Relaxed structures: Pm-3m RuAl(110) on R-3m KTbS2(10-14)

3 cells of RuAl(110) on 1 of KTbS2(10-14), with [1-10] along [1-210]; the film is strained by −3.3% and −4.1% in the plane and +2.7% along its normal. The learned potential PET-MAD placed the film on the substrate, for up to three pairs of terminations. DFT then relaxed up to 6 Å on each side of the interface, with the rest of the substrate held and the rest of the film rigid, and the same atoms of each slab alone.

The interface (18 Al, 7 K, 18 Ru, 14 S and 7 Tb atoms), relaxed in r2SCAN+rVV10:
64
Lattice="4.0382 0 0 0 8.6423 0 0 0 44.8" pbc="T T F"
K 0.005 5.933 6.831
S 2.022 8.427 6.825
Tb 0 1.52 7.206
S 2.021 3.438 7.175
S 0 1.644 9.848
Tb 2.018 3.558 9.922
K 2.021 7.818 9.922
S 4.038 5.407 10.101
S 2.019 3.533 12.696
K 0 1.095 12.874
Tb 0 5.416 12.874
S 2.019 7.299 13.052
S 0 5.42 15.641
K 2.019 2.982 15.819
Tb 2.019 7.303 15.819
S 0 0.543 15.997
S 2.019 7.307 18.585
Tb 0 0.547 18.763
K 0 4.868 18.763
S 2.019 2.43 18.941
S 0.014 0.533 21.478
Tb 2.037 2.42 21.722
K 2.036 6.721 21.729
S 0.02 4.309 21.923
K 0.042 8.54 24.371
S 2.057 2.266 24.469
Tb 0.036 4.166 24.682
S 2.062 6.176 25.102
Ru 2.071 2.041 26.899
Ru 2.072 4.926 27.143
Ru 2.072 7.718 27.151
Al 0.053 0.571 27.383
Al 0.053 3.452 27.498
Al 0.053 6.318 27.457
Al 2.073 0.569 29.298
Al 2.073 3.434 29.346
Al 2.073 6.329 29.357
Ru 0.054 1.992 29.461
Ru 0.054 4.882 29.511
Ru 0.054 7.779 29.475
Ru 2.075 1.994 31.541
Ru 2.075 7.767 31.55
Al 0.056 0.559 31.628
Al 0.056 3.435 31.634
Ru 2.075 4.885 31.562
Al 0.056 6.332 31.631
Al 2.076 0.56 33.742
Al 2.076 3.441 33.742
Al 2.076 6.322 33.742
Ru 0.057 2.001 33.756
Ru 0.057 4.882 33.756
Ru 0.057 7.763 33.756
Al 0.058 0.56 35.906
Ru 2.076 2 35.887
Al 0.058 3.44 35.906
Ru 2.076 4.881 35.887
Al 0.058 6.321 35.906
Ru 2.076 7.762 35.887
Al 2.076 0.561 38.021
Ru 0.056 2.002 38.049
Al 2.076 3.442 38.021
Ru 0.056 4.882 38.049
Al 2.076 6.323 38.021
Ru 0.056 7.763 38.049

The strained slab of Pm-3m RuAl(110) alone (18 Al and 18 Ru atoms), relaxed in r2SCAN+rVV10:
36
Lattice="4.0382 0 0 0 8.6423 0 0 0 24" pbc="T T F"
Al 0.104 0.544 6.583
Ru 2.123 1.985 6.63
Al 0.104 3.425 6.583
Ru 2.123 4.866 6.63
Al 0.104 6.306 6.583
Ru 2.123 7.746 6.63
Al 2.123 0.544 8.786
Ru 0.103 1.985 8.759
Al 2.123 3.425 8.786
Ru 0.103 4.866 8.759
Al 2.123 6.306 8.786
Ru 0.103 7.746 8.759
Al 0.103 0.544 10.913
Ru 2.122 1.985 10.924
Al 0.103 3.425 10.913
Ru 2.122 4.866 10.924
Al 0.103 6.306 10.913
Ru 2.122 7.746 10.924
Al 2.121 0.544 13.07
Ru 0.102 1.985 13.084
Al 2.121 3.425 13.07
Ru 0.102 4.866 13.084
Al 2.121 6.306 13.07
Ru 0.102 7.747 13.084
Al 0.103 0.544 15.233
Ru 2.121 1.984 15.214
Al 0.103 3.424 15.233
Ru 2.121 4.865 15.214
Al 0.103 6.305 15.233
Ru 2.121 7.746 15.214
Al 2.121 0.545 17.349
Al 2.121 3.426 17.349
Al 2.121 6.307 17.349
Ru 0.101 1.986 17.377
Ru 0.101 4.866 17.377
Ru 0.101 7.747 17.377
